Relaxed crystal structures

NaGaTeSe (I212121), relaxed in HSEsol:
{"group": "I2_12_12_1", "cell": {"a": 6.689, "b": 6.961, "c": 9.95}, "sites": [["Na", "4c", 0, 0.25, 0.0855], ["Ga", "4c", 0, 0.25, 0.6179], ["Te", "4a", 0.2917, 0, 0.25], ["Se", "4b", 0.25, 0.5681, 0]]}

CuGaTe2 (I-42d), relaxed in HSEsol:
{"group": "I-42d", "cell": {"a": 5.989, "c": 11.894}, "sites": [["Cu", "4a", 0, 0, 0], ["Ga", "4b", 0, 0, 0.5], ["Te", "8d", 0.2413, 0.25, 0.125]]}

Cu3NbTe4 (P-43m), relaxed in HSEsol:
{"group": "P-43m", "cell": {"a": 5.908}, "sites": [["Nb", "1a", 0, 0, 0], ["Cu", "3d", 0.5, 0, 0], ["Te", "4e", 0.2564, 0.2564, 0.2564]]}

BaCuScTe3 (Cmcm), relaxed in HSEsol:
{"group": "Cmcm", "cell": {"a": 4.291, "b": 14.577, "c": 10.886}, "sites": [["Sc", "4a", 0, 0, 0], ["Ba", "4c", 0, 0.7526, 0.25], ["Cu", "4c", 0, 0.4672, 0.25], ["Te", "4c", 0, 0.0688, 0.25], ["Te", "8f", 0, 0.3675, 0.0512]]}

BaYCuTe3 (Cmcm), relaxed in HSEsol:
{"group": "Cmcm", "cell": {"a": 4.382, "b": 14.718, "c": 11.265}, "sites": [["Y", "4a", 0, 0, 0], ["Ba", "4c", 0, 0.7504, 0.25], ["Cu", "4c", 0, 0.4686, 0.25], ["Te", "4c", 0, 0.0712, 0.25], ["Te", "8f", 0, 0.3629, 0.061]]}

HgCd3Te4 (P-43m), relaxed in HSEsol:
{"group": "P-43m", "cell": {"a": 6.476}, "sites": [["Hg", "1a", 0, 0, 0], ["Cd", "3c", 0, 0.5, 0.5], ["Te", "4e", 0.2502, 0.2502, 0.2502]]}

K2HgSnTe4 (I-42m), relaxed in HSEsol:
{"group": "I-42m", "cell": {"a": 8.567, "c": 7.3}, "sites": [["Hg", "2a", 0, 0, 0], ["Sn", "2b", 0, 0, 0.5], ["K", "4c", 0, 0.5, 0], ["Te", "8i", 0.1758, 0.1758, 0.2612]]}
